Relaxed crystal structures

Y4Te2Se (R-3m), relaxed in r2SCAN:
{"group": "R-3m", "cell": {"a": 4.094, "c": 42.002}, "sites": [["Y", "6c", 0, 0, 0.1344], ["Y", "6c", 0, 0, 0.2952], ["Se", "3a", 0, 0, 0], ["Te", "6c", 0, 0, 0.4186]]}
